Relaxed surfaces of ZrNb2C3 (Immm)

Miller indices refer to the conventional cell with roughly a = 3.2 Å, b = 4.6 Å, c = 9.7 Å. A slab's termination, or an adsorbate's site, needn't be the most stable one. Unless it was free, the lattice is the bulk crystal's, which may come from another functional.

A (010) slab with N added as an adsorbate (24 C, 1 N, 16 Nb and 8 Zr atoms), relaxed in RPBE with the first 24 atoms held:
49
Lattice="6.4648 0 0 0 9.7004 0 0 0 21.8659" pbc="T T F"
C 1.616 1.69 6.241
C 4.849 1.69 6.241
C 1.616 4.85 6.236
C 4.849 4.85 6.236
C 1.616 8.011 6.241
C 4.849 8.011 6.241
Zr 0 0 6.264
Zr 3.232 0 6.264
Nb 0 3.26 6.437
Nb 3.232 3.26 6.437
Nb 0 6.441 6.437
Nb 3.232 6.441 6.437
C 0 0 8.452
C 3.232 0 8.452
C 0 3.199 8.511
C 3.232 3.199 8.511
C 0 6.501 8.511
C 3.232 6.501 8.511
Nb 1.616 1.581 8.571
Nb 4.849 1.581 8.571
Zr 1.616 4.85 8.611
Zr 4.849 4.85 8.611
Nb 1.616 8.12 8.571
Nb 4.849 8.12 8.571
Zr 0.015 0 10.753
Zr 3.22 0 10.768
C 1.614 1.663 10.844
C 4.851 1.651 10.832
Nb 0.016 3.259 10.781
Nb 3.226 3.255 10.781
Nb 0.016 6.441 10.781
Nb 3.226 6.446 10.781
C 1.614 8.037 10.844
C 4.851 8.05 10.832
C 1.617 4.85 10.903
C 4.858 4.85 10.902
Nb 4.794 1.609 12.911
Nb 4.795 8.093 12.911
Nb 1.634 1.663 12.973
Nb 1.634 8.037 12.974
C 3.34 0 13.068
C 0.011 3.166 13.138
C 3.224 3.163 13.125
Zr 1.621 4.85 13.099
Zr 4.862 4.85 13.089
C 0.011 6.534 13.138
C 3.224 6.538 13.125
C 6.386 9.699 13.444
N 0.973 0 14.239

A (010) slab with N added as an adsorbate (24 C, 1 N, 16 Nb and 8 Zr atoms), relaxed in RPBE with the first 24 atoms held:
49
Lattice="6.4648 0 0 0 9.7004 0 0 0 21.8659" pbc="T T F"
C 1.616 1.69 6.241
C 4.849 1.69 6.241
C 1.616 4.85 6.236
C 4.849 4.85 6.236
C 1.616 8.011 6.241
C 4.849 8.011 6.241
Zr 0 0 6.264
Zr 3.232 0 6.264
Nb 0 3.26 6.437
Nb 3.232 3.26 6.437
Nb 0 6.441 6.437
Nb 3.232 6.441 6.437
C 0 0 8.452
C 3.232 0 8.452
C 0 3.199 8.511
C 3.232 3.199 8.511
C 0 6.501 8.511
C 3.232 6.501 8.511
Nb 1.616 1.581 8.571
Nb 4.849 1.581 8.571
Zr 1.616 4.85 8.611
Zr 4.849 4.85 8.611
Nb 1.616 8.12 8.571
Nb 4.849 8.12 8.571
Zr 3.236 0 10.741
Nb 6.454 3.281 10.7
Zr 0.003 0.022 10.754
Nb 3.226 3.277 10.837
Nb 0.003 6.414 10.813
Nb 3.225 6.409 10.788
C 1.613 8.044 10.84
C 4.851 8.05 10.843
C 1.624 1.652 10.863
C 4.86 1.664 10.857
C 1.607 4.838 10.922
C 4.844 4.846 10.927
Nb 1.707 1.502 12.943
Nb 1.596 8.098 12.911
Nb 4.862 8.12 12.91
Nb 4.846 1.559 12.96
C 3.232 0.025 13.126
C 3.179 3.175 13.139
C 3.215 6.517 13.143
C 6.454 6.599 13.073
C 0.013 9.687 13.125
Zr 1.633 4.886 13.166
Zr 4.802 4.901 13.155
C 6.247 3.028 13.871
N 0.05 4.021 14.594

A (010) slab with N added as an adsorbate (24 C, 1 N, 16 Nb and 8 Zr atoms), relaxed in RPBE with the first 24 atoms held:
49
Lattice="6.4648 0 0 0 9.7004 0 0 0 21.8659" pbc="T T F"
C 1.616 1.69 6.241
C 4.849 1.69 6.241
C 1.616 4.85 6.236
C 4.849 4.85 6.236
C 1.616 8.011 6.241
C 4.849 8.011 6.241
Zr 0 0 6.264
Zr 3.232 0 6.264
Nb 0 3.26 6.437
Nb 3.232 3.26 6.437
Nb 0 6.441 6.437
Nb 3.232 6.441 6.437
C 0 0 8.452
C 3.232 0 8.452
C 0 3.199 8.511
C 3.232 3.199 8.511
C 0 6.501 8.511
C 3.232 6.501 8.511
Nb 1.616 1.581 8.571
Nb 4.849 1.581 8.571
Zr 1.616 4.85 8.611
Zr 4.849 4.85 8.611
Nb 1.616 8.12 8.571
Nb 4.849 8.12 8.571
Zr 3.232 0 10.75
Zr 0 0 10.838
C 1.621 1.663 10.84
C 4.844 1.663 10.84
Nb 0 3.267 10.783
Nb 3.232 3.269 10.758
Nb 0 6.433 10.783
Nb 3.232 6.432 10.758
C 1.621 8.037 10.84
C 4.844 8.037 10.84
C 1.606 4.85 10.902
C 4.859 4.85 10.902
Nb 1.694 1.662 12.918
Nb 4.771 1.662 12.918
Nb 1.694 8.039 12.918
Nb 4.771 8.039 12.918
C 0 3.149 13.131
C 3.232 3.165 13.118
Zr 1.602 4.85 13.086
Zr 4.863 4.85 13.086
C 3.232 6.535 13.118
C 0 6.551 13.131
C 0 0 13.204
C 3.232 0 13.154
N 0 0 14.462

A (010) slab (24 C, 16 Nb and 8 Zr atoms), relaxed in RPBE with the first 24 atoms held:
48
Lattice="6.4648 0 0 0 9.7004 0 0 0 21.8659" pbc="T T F"
C 1.616 1.69 6.241
C 4.849 1.69 6.241
C 1.616 4.85 6.236
C 4.849 4.85 6.236
C 1.616 8.011 6.241
C 4.849 8.011 6.241
Zr 0 0 6.264
Zr 3.232 0 6.264
Nb 0 3.26 6.437
Nb 3.232 3.26 6.437
Nb 0 6.441 6.437
Nb 3.232 6.441 6.437
C 0 0 8.452
C 3.232 0 8.452
C 0 3.199 8.511
C 3.232 3.199 8.511
C 0 6.501 8.511
C 3.232 6.501 8.511
Nb 1.616 1.581 8.571
Nb 4.849 1.581 8.571
Zr 1.616 4.85 8.611
Zr 4.849 4.85 8.611
Nb 1.616 8.12 8.571
Nb 4.849 8.12 8.571
Zr 0 -0.001 10.752
Zr 3.232 0 10.752
Nb 0 3.271 10.794
Nb 3.232 3.272 10.794
Nb 0 6.429 10.794
Nb 3.232 6.428 10.794
C 1.617 1.65 10.854
C 4.848 1.65 10.854
C 1.616 4.85 10.913
C 4.849 4.85 10.913
C 1.617 8.049 10.855
C 4.848 8.05 10.855
Nb 1.617 1.587 12.927
Nb 4.849 1.589 12.927
Nb 1.617 8.111 12.928
Nb 4.849 8.112 12.929
C 0 0 13.133
C 3.232 0 13.132
C 0 3.161 13.122
C 3.233 3.161 13.124
Zr 1.617 4.85 13.101
Zr 4.849 4.85 13.102
C 0.001 6.539 13.124
C 3.233 6.539 13.123

A (103) slab (12 C, 8 Nb and 4 Zr atoms), relaxed in RPBE:
24
Lattice="4.5773 0 0 -2.2886 6.8581 0 0 0 21.9199" pbc="T T F"
C 0 2.291 7.515
C 2.289 4.61 7.543
C 0 6.801 7.501
Zr 2.289 2.287 7.564
Nb 0 4.584 7.694
Nb 2.289 6.827 7.704
Nb 0 2.29 9.848
C 2.289 2.316 9.788
C 0 4.547 9.751
C 2.289 6.856 9.769
Zr 2.289 0.032 9.872
Nb 2.289 4.527 9.869
Zr 0 4.546 12.048
Nb 0 0.05 12.051
C 0 2.262 12.132
Nb 2.289 2.287 12.071
C 2.289 0.03 12.169
C 2.289 4.58 12.15
Nb 2.289 4.608 14.216
Nb 0 6.851 14.226
Zr 0 2.291 14.356
C 2.289 2.286 14.405
C 0 4.634 14.419
C 2.289 6.825 14.376

A (103) slab with N added as an adsorbate (24 C, 1 N, 16 Nb and 8 Zr atoms), relaxed in RPBE with the first 24 atoms held:
49
Lattice="2.2886 6.8581 0 -9.1545 0 0 0 0 21.9199" pbc="T T F"
Zr -6.866 2.287 6.314
C -4.577 2.291 6.265
Zr -2.289 2.287 6.314
C 0 2.291 6.265
C -6.866 4.61 6.293
C -2.289 4.61 6.293
C -4.577 6.801 6.251
C 0 6.801 6.251
Nb -4.577 4.584 6.444
Nb 0 4.584 6.444
Nb -6.866 6.827 6.454
Nb -2.289 6.827 6.454
C -6.866 2.316 8.538
C -2.289 2.316 8.538
C -4.577 4.547 8.501
C 0 4.547 8.501
C -2.289 6.856 8.519
C 2.289 6.856 8.519
Zr -6.866 0.032 8.622
Zr -2.289 0.032 8.622
Nb -4.577 2.29 8.598
Nb 0 2.29 8.598
Nb -6.866 4.527 8.619
Nb -2.289 4.527 8.619
Nb -9.142 0.013 10.791
Nb -4.595 0.036 10.804
Nb -2.327 2.293 10.813
Zr -4.587 4.543 10.786
Zr 0.005 4.539 10.791
C -6.865 0.027 10.899
C -2.285 0.029 10.907
C -0.007 2.245 10.863
Nb -6.824 2.292 10.852
C -4.571 2.26 10.89
C -6.875 4.575 10.904
C -2.29 4.578 10.895
Nb -2.287 0.01 12.968
Nb -6.849 0.056 12.962
Nb -6.97 4.629 13.036
Nb -2.222 4.612 12.967
C -6.918 2.188 13.099
Zr -0.016 2.253 13.081
C -6.874 6.809 13.137
C -2.271 6.832 13.12
Zr -4.549 2.251 13.156
C -2.284 2.269 13.152
C 0.009 4.624 13.177
C -4.513 4.668 13.566
N -5.305 4.013 14.371

A (103) slab with N added as an adsorbate (24 C, 1 N, 16 Nb and 8 Zr atoms), relaxed in RPBE with the first 24 atoms held:
49
Lattice="2.2886 6.8581 0 -9.1545 0 0 0 0 21.9199" pbc="T T F"
Zr -6.866 2.287 6.314
C -4.577 2.291 6.265
Zr -2.289 2.287 6.314
C 0 2.291 6.265
C -6.866 4.61 6.293
C -2.289 4.61 6.293
C -4.577 6.801 6.251
C 0 6.801 6.251
Nb -4.577 4.584 6.444
Nb 0 4.584 6.444
Nb -6.866 6.827 6.454
Nb -2.289 6.827 6.454
C -6.866 2.316 8.538
C -2.289 2.316 8.538
C -4.577 4.547 8.501
C 0 4.547 8.501
C -2.289 6.856 8.519
C 2.289 6.856 8.519
Zr -6.866 0.032 8.622
Zr -2.289 0.032 8.622
Nb -4.577 2.29 8.598
Nb 0 2.29 8.598
Nb -6.866 4.527 8.619
Nb -2.289 4.527 8.619
Nb -4.549 0.037 10.785
Nb -0.029 0.016 10.839
Nb -6.888 2.304 10.805
Nb -2.255 2.273 10.823
Zr -4.575 4.543 10.789
Zr 0.008 4.569 10.805
C -6.861 0.032 10.905
C -2.295 0.036 10.908
C -4.584 2.253 10.867
C 0.006 2.263 10.881
C -6.856 4.568 10.894
C -2.288 4.574 10.897
Nb -6.849 0.009 12.962
Nb -2.343 0.062 13.021
Nb -6.781 4.568 13.019
Nb -2.378 4.584 12.96
C -9.081 0.005 13.071
Zr 0.011 2.223 13.089
Zr -4.592 2.268 13.092
C -2.296 6.824 13.148
C -6.867 2.288 13.169
C -2.31 2.255 13.154
C -4.588 4.614 13.176
C -0.082 4.599 13.434
N 0.666 5.244 14.304

A (103) slab with N added as an adsorbate (24 C, 1 N, 16 Nb and 8 Zr atoms), relaxed in RPBE with the first 24 atoms held:
49
Lattice="2.2886 6.8581 0 -9.1545 0 0 0 0 21.9199" pbc="T T F"
Zr -6.866 2.287 6.314
C -4.577 2.291 6.265
Zr -2.289 2.287 6.314
C 0 2.291 6.265
C -6.866 4.61 6.293
C -2.289 4.61 6.293
C -4.577 6.801 6.251
C 0 6.801 6.251
Nb -4.577 4.584 6.444
Nb 0 4.584 6.444
Nb -6.866 6.827 6.454
Nb -2.289 6.827 6.454
C -6.866 2.316 8.538
C -2.289 2.316 8.538
C -4.577 4.547 8.501
C 0 4.547 8.501
C -2.289 6.856 8.519
C 2.289 6.856 8.519
Zr -6.866 0.032 8.622
Zr -2.289 0.032 8.622
Nb -4.577 2.29 8.598
Nb 0 2.29 8.598
Nb -6.866 4.527 8.619
Nb -2.289 4.527 8.619
Nb -4.561 0.033 10.786
Nb -0.015 0.037 10.786
Nb -6.868 2.282 10.814
Zr -4.577 4.54 10.794
Zr -0.002 4.54 10.8
C -6.872 0.024 10.904
C -2.281 0.022 10.907
C 0.005 2.247 10.899
C -4.581 2.251 10.89
Nb -2.286 2.26 10.945
C -6.863 4.568 10.89
C -2.293 4.588 10.899
Nb -2.307 4.728 12.949
Nb -6.852 4.589 12.959
Nb -4.612 6.843 12.958
Nb 0.048 6.793 13.036
C -6.869 2.293 13.148
Zr -4.616 2.268 13.131
C -2.291 2.303 13.101
Zr 0.029 2.277 13.144
C -6.853 6.804 13.127
C -2.309 6.829 13.121
C -4.569 4.636 13.169
C -0.008 4.636 13.189
N -2.262 1.803 14.32

A (103) slab with N added as an adsorbate (24 C, 1 N, 16 Nb and 8 Zr atoms), relaxed in RPBE with the first 24 atoms held:
49
Lattice="2.2886 6.8581 0 -9.1545 0 0 0 0 21.9199" pbc="T T F"
Zr -6.866 2.287 6.314
C -4.577 2.291 6.265
Zr -2.289 2.287 6.314
C 0 2.291 6.265
C -6.866 4.61 6.293
C -2.289 4.61 6.293
C -4.577 6.801 6.251
C 0 6.801 6.251
Nb -4.577 4.584 6.444
Nb 0 4.584 6.444
Nb -6.866 6.827 6.454
Nb -2.289 6.827 6.454
C -6.866 2.316 8.538
C -2.289 2.316 8.538
C -4.577 4.547 8.501
C 0 4.547 8.501
C -2.289 6.856 8.519
C 2.289 6.856 8.519
Zr -6.866 0.032 8.622
Zr -2.289 0.032 8.622
Nb -4.577 2.29 8.598
Nb 0 2.29 8.598
Nb -6.866 4.527 8.619
Nb -2.289 4.527 8.619
Nb -2.279 2.301 10.724
Nb -4.52 0.043 10.82
Nb -0.053 0.05 10.817
Nb -6.872 2.288 10.803
Zr -4.564 4.541 10.792
Zr -0.011 4.543 10.813
C -6.866 0.032 10.906
C -2.285 0.029 10.928
C -4.578 2.256 10.895
C 0.002 2.26 10.903
C -6.858 4.575 10.882
C -2.293 4.561 10.909
Nb -6.82 4.613 12.953
Nb -2.338 4.656 13.013
Nb 0.015 6.725 13.049
Nb -4.582 6.834 12.955
Zr -4.638 2.277 13.116
Zr 0.065 2.289 13.128
C -6.852 6.825 13.122
C -2.296 6.822 13.134
C -6.864 2.296 13.152
C -4.602 4.636 13.17
C 0.032 4.665 13.193
C -2.277 2.687 14.027
N -2.231 1.595 14.601

A (103) slab (24 C, 16 Nb and 8 Zr atoms), relaxed in RPBE with the first 24 atoms held:
48
Lattice="2.2886 6.8581 0 -9.1545 0 0 0 0 21.9199" pbc="T T F"
Zr -6.866 2.287 6.314
C -4.577 2.291 6.265
Zr -2.289 2.287 6.314
C 0 2.291 6.265
C -6.866 4.61 6.293
C -2.289 4.61 6.293
C -4.577 6.801 6.251
C 0 6.801 6.251
Nb -4.577 4.584 6.444
Nb 0 4.584 6.444
Nb -6.866 6.827 6.454
Nb -2.289 6.827 6.454
C -6.866 2.316 8.538
C -2.289 2.316 8.538
C -4.577 4.547 8.501
C 0 4.547 8.501
C -2.289 6.856 8.519
C 2.289 6.856 8.519
Zr -6.866 0.032 8.622
Zr -2.289 0.032 8.622
Nb -4.577 2.29 8.598
Nb 0 2.29 8.598
Nb -6.866 4.527 8.619
Nb -2.289 4.527 8.619
Nb -4.577 0.051 10.803
Nb 0.005 0.051 10.8
Nb -6.853 2.284 10.82
Nb -2.294 2.283 10.82
Zr -4.574 4.547 10.799
Zr 0.003 4.545 10.797
C -6.864 0.026 10.917
C -2.284 0.028 10.919
C -4.574 2.263 10.885
C 0.001 2.26 10.882
C -6.863 4.577 10.9
C -2.285 4.579 10.9
Nb -6.862 4.602 12.965
Nb -2.282 4.606 12.965
Nb -4.575 6.848 12.977
Nb 0.005 6.849 12.978
Zr -4.573 2.291 13.107
Zr 0.003 2.288 13.104
C -6.862 6.823 13.126
C -2.284 6.825 13.127
C -6.862 2.288 13.161
C -2.284 2.287 13.159
C -4.574 4.633 13.17
C 0.003 4.632 13.168
